Relaxed surfaces of Pt7Ag (Fm-3m)

Miller indices refer to the conventional cell with roughly a = 7.9 Å. A slab's termination, or an adsorbate's site, needn't be the most stable one. Unless it was free, the lattice is the bulk crystal's, which may come from another functional.

A (111) slab (3 Ag and 21 Pt atoms), relaxed in r2SCAN with the first 8 atoms held:
24
Lattice="5.5875 0 0 -2.7938 4.839 0 0 0 25.8055" pbc="T T F"
Ag 0 0 11.762
Pt 2.794 0 11.762
Pt -1.397 2.419 11.762
Pt 1.397 2.419 11.762
Pt 0 1.613 14.043
Pt 2.794 1.613 14.043
Pt -1.397 4.032 14.043
Pt 1.397 4.032 14.043
Ag 2.794 1.613 6.863
Pt 0 1.619 7.271
Pt -1.392 4.029 7.271
Pt 1.392 4.029 7.271
Pt 1.42 0.82 9.481
Pt 4.168 0.82 9.481
Pt 0 3.226 9.525
Pt 2.794 3.2 9.481
Pt 1.399 0.807 16.298
Pt 4.189 0.807 16.298
Ag 0 3.226 16.349
Pt 2.794 3.224 16.298
Pt 0 0 18.575
Pt 2.794 0.013 18.611
Pt 1.408 2.413 18.611
Pt 4.179 2.413 18.611

A (110) slab (4 Ag and 28 Pt atoms), relaxed in r2SCAN:
32
Lattice="5.5875 0 0 0 7.902 0 0 0 25.5751" pbc="T T F"
Pt 1.4 1.918 7.507
Pt 4.187 1.918 7.507
Ag 0 4.242 8.089
Pt 2.794 3.94 8.648
Pt 2.794 7.8 8.59
Pt 0 7.834 8.653
Pt 1.391 5.882 9.869
Pt 4.197 5.882 9.869
Pt 1.374 2.014 10.108
Pt 4.213 2.014 10.108
Pt 0 4.002 11.352
Pt 2.794 4.009 11.41
Ag 2.794 7.849 11.367
Pt 0 7.859 11.407
Pt 1.406 1.978 12.786
Pt 4.181 1.978 12.786
Pt 1.388 5.929 12.789
Pt 4.2 5.929 12.789
Pt 0 0.058 14.165
Pt 2.794 0.051 14.223
Ag 0 3.898 14.208
Pt 2.794 3.908 14.169
Pt 1.419 5.965 15.467
Pt 4.168 5.965 15.467
Pt 1.403 1.931 15.706
Pt 4.185 1.931 15.706
Pt 2.794 3.883 16.922
Pt 0 7.891 16.928
Pt 0 3.849 16.985
Ag 2.794 0.291 17.486
Pt 1.393 5.869 18.068
Pt 4.194 5.869 18.068

A (331) slab (6 Ag and 42 Pt atoms), relaxed in r2SCAN with the first 16 atoms held:
48
Lattice="5.5875 0 0 2.7938 12.1778 0 0 0 24.3706" pbc="T T F"
Pt 1.397 2.884 10.826
Pt 4.191 2.884 10.826
Pt 2.794 8.973 10.826
Pt 5.588 8.973 10.826
Pt 2.794 5.127 11.732
Ag 5.588 5.127 11.732
Pt 4.191 11.216 11.732
Pt 6.984 11.216 11.732
Pt 2.794 1.282 12.639
Pt 5.588 1.282 12.639
Pt 4.191 7.371 12.639
Pt 6.984 7.371 12.639
Pt 1.397 3.525 13.545
Pt 4.191 3.525 13.545
Ag 2.794 9.614 13.545
Pt 5.588 9.614 13.545
Pt 2.794 0.078 7.345
Pt 5.588 0.08 7.433
Pt 4.192 6.19 7.43
Pt 6.983 6.19 7.43
Ag 2.794 8.569 7.514
Pt 1.399 2.268 8.089
Pt 4.189 2.268 8.089
Pt 5.588 8.356 8.149
Pt 2.794 4.424 8.947
Pt 5.588 4.406 8.939
Pt 4.191 10.493 8.953
Pt 6.984 10.493 8.953
Ag 2.794 0.626 9.949
Pt 5.588 0.612 10.013
Pt 4.163 6.745 9.969
Pt 7.012 6.745 9.969
Pt 2.794 5.8 14.371
Pt 5.588 5.841 14.449
Pt 4.191 11.898 14.383
Pt 6.984 11.898 14.383
Pt 4.21 8.021 15.45
Pt 6.965 8.021 15.45
Pt 5.588 1.998 15.491
Ag 2.794 1.982 15.581
Pt 1.371 4.224 16.205
Pt 4.216 4.224 16.205
Pt 5.588 10.166 16.235
Pt 2.794 10.108 16.3
Pt 1.364 0.102 16.981
Pt 4.224 0.102 16.981
Pt 2.794 6.322 16.974
Ag 5.588 6.408 17.365

A (311) slab (5 Ag and 35 Pt atoms), relaxed in r2SCAN with the first 12 atoms held:
40
Lattice="5.5875 0 0 -2.7938 9.2659 0 0 0 26.3127" pbc="T T F"
Pt 0 0.842 11.965
Pt 2.794 0.842 11.965
Pt -1.397 5.475 11.965
Pt 1.397 5.475 11.965
Ag 0 3.369 13.156
Pt 2.794 3.369 13.156
Pt -1.397 8.002 13.156
Pt 1.397 8.002 13.156
Pt 1.397 1.264 14.348
Pt 4.191 1.264 14.348
Pt 0 5.896 14.348
Pt 2.794 5.896 14.348
Pt -0.001 9.066 7.485
Pt 2.791 9.099 7.52
Ag 2.795 2.57 8.083
Pt -1.388 6.975 8.385
Pt 1.385 6.975 8.384
Pt 0.001 2.415 8.489
Pt -0.002 4.949 9.427
Pt 2.792 4.994 9.479
Pt 1.433 0.455 9.692
Pt 4.153 0.457 9.693
Pt 1.422 3.003 10.749
Pt 4.164 3.003 10.748
Ag 2.793 7.552 10.73
Pt 0 7.532 10.783
Ag 0 8.394 15.536
Pt 2.794 8.365 15.53
Pt 1.426 3.872 15.566
Pt 4.161 3.873 15.566
Pt 0.001 1.72 16.603
Pt 2.795 1.765 16.629
Pt -1.389 6.365 16.864
Pt 1.394 6.365 16.863
Pt -1.413 8.91 17.836
Pt 1.412 8.909 17.836
Pt 0.001 4.276 17.873
Ag 2.795 4.494 18.356
Pt 1.397 2.158 18.867
Pt 4.193 2.156 18.868
